Relaxed crystal structures

MoB2 (R-3m), relaxed in r2SCAN:
{"group": "R-3m", "cell": {"a": 3.034, "c": 30.47}, "sites": [["Mo", "3a", 0, 0, 0], ["Mo", "6c", 0, 0, 0.1042], ["B", "6c", 0, 0, 0.3867], ["B", "6c", 0, 0, 0.2791], ["B", "6c", 0, 0, 0.1768]]}

Ti3Nb2B2 (Cmmm), relaxed in r2SCAN:
{"group": "Cmmm", "cell": {"a": 3.023, "b": 19.479, "c": 3.249}, "sites": [["Ti", "2c", 0.5, 0, 0.5], ["Nb", "4i", 0, 0.0904, 0], ["Ti", "4j", 0, 0.314, 0.5], ["B", "4i", 0, 0.2258, 0]]}

Mg2AgB3 (P-3m1), relaxed in r2SCAN:
{"group": "P-3m1", "cell": {"a": 3.068, "c": 17.243}, "sites": [["Mg", "2c", 0, 0, 0.101], ["Mg", "2c", 0, 0, 0.3001], ["Ag", "2d", "1/3", "2/3", 0.4326], ["B", "2d", "1/3", "2/3", -0.0002], ["B", "2d", "1/3", "2/3", 0.2036], ["B", "2d", "1/3", "2/3", 0.797]]}
